Relaxed structures: P63/mmc Cr2AlC(0001) on P2/c LuTaO4(010)

11 cells of Cr2AlC(0001) on 3 of LuTaO4(010), with [1-100] along [100]; the film is strained by +4.5% and −2.1% in the plane and −0.9% along its normal. The learned potential PET-MAD placed the film on the substrate, for up to three pairs of terminations. DFT then relaxed up to 6 Å on each side of the interface, with the rest of the substrate held and the rest of the film rigid, and the same atoms of each slab alone.

The strained slab of P63/mmc Cr2AlC(0001) alone (22 Al, 22 C and 44 Cr atoms), relaxed in r2SCAN+rVV10:
88
Lattice="5.0207 0 0 1.5845 15.4834 0 0 0 24" pbc="T T F"
Cr 5.028 1.399 6.791
Cr 2.434 2.807 6.791
Cr 4.86 4.214 6.791
Cr 2.266 5.622 6.791
Cr 4.692 7.029 6.791
Cr 2.098 8.437 6.791
Cr 4.524 9.845 6.791
Cr 1.929 11.252 6.791
Cr 4.355 12.66 6.791
Cr 1.761 14.067 6.791
Cr 4.187 15.475 6.791
C 1.678 1.389 7.78
C 4.104 2.797 7.78
C 1.51 4.204 7.78
C 3.936 5.612 7.78
C 1.342 7.019 7.78
C 3.768 8.427 7.78
C 1.173 9.835 7.78
C 3.599 11.242 7.78
C 6.026 12.65 7.78
C 3.431 14.057 7.78
C 5.857 15.465 7.78
Cr 3.353 1.39 8.859
Cr 0.758 2.797 8.859
Cr 3.184 4.205 8.859
Cr 0.59 5.613 8.859
Cr 3.016 7.02 8.859
Cr 5.442 8.428 8.859
Cr 2.848 9.835 8.859
Cr 5.274 11.243 8.859
Cr 2.679 12.65 8.859
Cr 5.106 14.058 8.859
Cr 2.511 15.466 8.859
Al 5.002 1.341 10.928
Al 2.408 2.748 10.928
Al 4.834 4.156 10.928
Al 2.24 5.564 10.928
Al 4.666 6.971 10.928
Al 2.071 8.379 10.928
Al 4.498 9.786 10.928
Al 1.903 11.194 10.928
Al 4.329 12.601 10.928
Al 1.735 14.009 10.928
Al 4.161 15.417 10.928
Cr 3.349 1.382 12.993
Cr 0.755 2.789 12.993
Cr 3.181 4.197 12.993
Cr 0.587 5.604 12.993
Cr 3.013 7.012 12.993
Cr 5.439 8.42 12.993
Cr 2.844 9.827 12.993
Cr 5.271 11.235 12.993
Cr 2.676 12.642 12.993
Cr 5.102 14.05 12.993
Cr 2.508 15.457 12.993
C 1.681 1.395 14.062
C 4.108 2.803 14.062
C 1.513 4.21 14.062
C 3.939 5.618 14.062
C 1.345 7.025 14.062
C 3.771 8.433 14.062
C 1.176 9.841 14.062
C 3.603 11.248 14.062
C 6.029 12.656 14.062
C 3.434 14.063 14.062
C 5.861 15.471 14.062
Cr 2.608 -0.001 15.106
Cr 5.034 1.406 15.106
Cr 2.439 2.814 15.106
Cr 4.866 4.222 15.106
Cr 2.271 5.629 15.106
Cr 4.697 7.037 15.106
Cr 2.103 8.444 15.106
Cr 4.529 9.852 15.106
Cr 1.935 11.259 15.106
Cr 4.361 12.667 15.106
Cr 1.766 14.075 15.106
Al 0.944 0.009 17.257
Al 3.37 1.417 17.257
Al 0.775 2.824 17.257
Al 3.201 4.232 17.257
Al 0.607 5.639 17.257
Al 3.033 7.047 17.257
Al 5.459 8.454 17.257
Al 2.865 9.862 17.257
Al 5.291 11.27 17.257
Al 2.696 12.677 17.257
Al 5.122 14.085 17.257

The strained slab of P63/mmc Cr2AlC(0001) alone (22 Al, 22 C and 44 Cr atoms), relaxed in r2SCAN+rVV10:
88
Lattice="5.0207 0 0 1.5845 15.4834 0 0 0 24" pbc="T T F"
Al 4.367 0.304 6.857
Al 1.772 1.712 6.857
Al 4.198 3.12 6.857
Al 1.604 4.527 6.857
Al 4.03 5.935 6.857
Al 1.435 7.342 6.857
Al 3.861 8.75 6.857
Al 1.267 10.158 6.857
Al 3.693 11.565 6.857
Al 6.119 12.973 6.857
Al 3.525 14.38 6.857
Cr 2.701 0.323 8.921
Cr 5.127 1.73 8.921
Cr 2.533 3.138 8.921
Cr 4.959 4.545 8.921
Cr 2.365 5.953 8.921
Cr 4.791 7.361 8.921
Cr 2.196 8.768 8.921
Cr 4.622 10.176 8.921
Cr 2.028 11.583 8.921
Cr 4.454 12.991 8.921
Cr 1.86 14.399 8.921
C 1.031 0.33 9.975
C 3.457 1.737 9.975
C 0.863 3.145 9.975
C 3.289 4.552 9.975
C 0.695 5.96 9.975
C 3.121 7.368 9.975
C 5.547 8.775 9.975
C 2.952 10.183 9.975
C 5.378 11.59 9.975
C 2.784 12.998 9.975
C 5.21 14.405 9.975
Cr 4.38 0.335 11.031
Cr 1.786 1.742 11.031
Cr 4.212 3.15 11.031
Cr 1.617 4.557 11.031
Cr 4.044 5.965 11.031
Cr 1.449 7.373 11.031
Cr 3.875 8.78 11.031
Cr 1.281 10.188 11.031
Cr 3.707 11.595 11.031
Cr 6.133 13.003 11.031
Cr 3.539 14.411 11.031
Al 2.725 0.37 13.097
Al 5.151 1.778 13.097
Al 2.557 3.185 13.097
Al 4.983 4.593 13.097
Al 2.388 6 13.097
Al 4.814 7.408 13.097
Al 2.22 8.816 13.097
Al 4.646 10.223 13.097
Al 2.052 11.631 13.097
Al 4.478 13.038 13.097
Al 1.883 14.446 13.097
Cr 4.388 0.353 15.189
Cr 1.794 1.761 15.189
Cr 4.22 3.168 15.189
Cr 1.625 4.576 15.189
Cr 4.051 5.984 15.189
Cr 1.457 7.391 15.189
Cr 3.883 8.799 15.189
Cr 1.289 10.206 15.189
Cr 3.715 11.614 15.189
Cr 6.141 13.022 15.189
Cr 3.546 14.429 15.189
C 1.033 0.34 16.273
C 3.46 1.748 16.273
C 0.865 3.155 16.273
C 3.291 4.563 16.273
C 0.697 5.971 16.273
C 3.123 7.378 16.273
C 5.549 8.786 16.273
C 2.955 10.193 16.273
C 5.381 11.601 16.273
C 2.786 13.009 16.273
C 5.212 14.416 16.273
Cr 2.7 0.322 17.26
Cr 5.127 1.73 17.26
Cr 2.532 3.138 17.26
Cr 4.958 4.545 17.26
Cr 2.364 5.953 17.26
Cr 4.79 7.36 17.26
Cr 2.195 8.768 17.26
Cr 4.622 10.175 17.26
Cr 2.027 11.583 17.26
Cr 4.453 12.991 17.26
Cr 1.859 14.398 17.26
